Relaxed surfaces of MoBeO4 (I-4)

Miller indices refer to the conventional cell with roughly a = 5.1 Å, c = 7.8 Å. A slab's termination, or an adsorbate's site, needn't be the most stable one. Unless it was free, the lattice is the bulk crystal's, which may come from another functional.

A (100) slab (5 Be, 5 Mo and 20 O atoms), relaxed in r2SCAN+rVV10:
30
Lattice="5.1214 0 0 0 7.7395 0 0 0 27.5144" pbc="T T F"
O 0.459 6.856 7.299
O 3.412 0.793 8.093
Mo 4.953 0.003 8.583
Be 2.465 1.651 8.921
O 0.999 1.281 9.087
O 3.03 2.811 9.779
O 4.645 6.67 9.97
O 1.5 5.065 10.708
Mo 2.7 3.877 11.165
Be 0.131 5.819 11.156
O 4.185 4.685 11.64
O 0.497 6.781 12.413
O 2.091 2.939 12.519
O 3.774 1.071 13.254
Mo 0 0.054 13.757
Be 2.561 2.002 13.757
O 1.348 1.071 14.261
O 3.031 2.939 14.995
O 4.624 6.781 15.102
O 0.936 4.685 15.875
Mo 2.421 3.877 16.349
Be 4.99 5.819 16.358
O 3.621 5.065 16.806
O 0.476 6.67 17.544
O 2.091 2.811 17.735
O 4.122 1.281 18.427
Be 2.657 1.651 18.594
Mo 0.168 0.003 18.932
O 1.709 0.793 19.421
O 4.662 6.856 20.216

A (112) slab (5 Be, 5 Mo and 20 O atoms), relaxed in r2SCAN+rVV10 with the first 8 atoms held:
30
Lattice="5.2999 0 0 0 7.2427 0 0 0 27.9217" pbc="T T F"
O 2.84 2.301 12.578
O 0.184 6.66 12.699
O 4.814 4.204 13.415
O 2.044 4.942 13.429
Mo 3.177 3.621 13.691
Be 0.527 5.432 13.691
O 0.365 5.922 15.222
O 3.009 3.039 15.343
O 2.471 2.384 7.353
O 4.557 4.189 8.047
O 1.748 5.026 8.218
Mo 2.88 3.641 8.397
Be 0.296 5.11 8.656
O 5.25 5.99 9.889
O 2.736 3.058 10.072
O 2.005 0.582 10.79
O 4.556 1.359 10.835
Be 3.014 1.84 11.04
Mo 0.362 0.023 11.055
O 4.816 1.296 16.041
O 2.27 0.617 16.183
Be 3.327 1.849 16.399
Mo 0.639 7.236 16.361
O 3.286 2.348 17.898
O 0.355 6.598 17.995
O 2.241 4.938 18.708
Be 0.764 5.292 18.736
Mo 3.377 3.613 19.144
O 5.034 4.311 19.253
O 2.946 2.941 20.624

A (123) slab (7 Be, 7 Mo and 28 O atoms), relaxed in r2SCAN+rVV10 with the first 18 atoms held:
42
Lattice="5.2999 0 0 -2.4744 11.1812 0 0 0 27.3687" pbc="T T F"
O 1.039 11.085 11.515
O 3.695 6.82 12.428
Mo 0.702 2.501 12.458
Be 3.352 0.742 12.887
O 4.365 2.001 12.865
O 1.835 1.28 13.026
O 1.039 4.048 13.228
O 1.221 10.964 14.141
Mo 3.528 6.645 14.171
Be 0.878 4.886 14.599
O 1.89 6.144 14.578
O -0.639 5.424 14.738
O -1.435 8.192 14.94
O 1.221 3.927 15.854
Mo 1.053 10.789 15.884
Be -1.597 9.03 16.312
O -0.584 10.288 16.291
O 2.186 9.568 16.451
O 3.678 5.678 7.366
O 1.562 4.658 8.99
Mo 3.199 5.423 8.953
O 0.914 9.505 9.162
Be 0.498 3.89 9.716
O 4.343 4.285 9.777
O 3.221 6.961 9.825
O 0.906 2.736 10.731
Mo 0.63 9.475 10.822
Be 3.184 7.851 11.143
O -1.071 9.042 11.173
O 1.711 8.262 11.581
O 3.931 1.163 16.698
Be 3.648 2.287 17.642
Mo 1.068 3.818 17.577
O -1.312 8.096 17.593
O -0.564 3.306 18.04
O 2.222 2.602 18.141
O 1.456 5.36 18.344
Mo -1.445 7.936 19.343
Be 1.127 6.486 19.387
O -0.311 6.62 19.838
O 2.18 7.472 19.823
O -1.033 9.407 20.062

A (213) slab (7 Be, 7 Mo and 28 O atoms), relaxed in r2SCAN+rVV10 with the first 18 atoms held:
42
Lattice="5.2999 0 0 2.4744 11.1812 0 0 0 27.7178" pbc="T T F"
O 2.658 8.974 11.864
O 1.988 6.418 11.978
Mo 5.651 5.787 12.109
O 4.518 7.132 12.167
O 2.84 0.623 12.428
Be 3.001 7.546 12.538
O 5.483 4.83 13.577
O 4.814 2.274 13.691
Mo 3.177 1.643 13.822
O 2.044 2.988 13.88
O 2.84 7.66 14.141
Be 5.827 3.402 14.25
O 3.009 0.686 15.29
O 4.814 9.311 15.404
Mo 3.177 8.68 15.535
O 7.344 10.025 15.592
O 5.665 3.516 15.854
Be 5.827 10.439 15.963
O 2.444 1.945 7.391
O 4.55 3.54 8.464
Mo 2.874 2.917 8.691
O 1.754 4.323 8.858
O 2.49 8.984 9.038
Be 5.602 4.265 9.253
O 2.736 1.976 10.193
O 4.543 10.542 10.223
Mo 2.863 9.955 10.365
O 4.583 0.171 10.486
Be 3.055 0.489 10.696
O 5.263 4.799 10.708
O 2.993 7.638 16.999
Be 3.264 6.191 17.32
Mo 5.878 4.355 17.351
O 2.184 5.095 17.41
O 4.695 5.657 17.513
O 5.7 10.454 17.576
O 5.678 3.205 18.676
Mo 3.423 0.093 19.124
Be 0.832 1.77 19.12
O 2.323 1.525 19.173
O 5.115 0.68 19.346
O 5.505 10.192 20.355
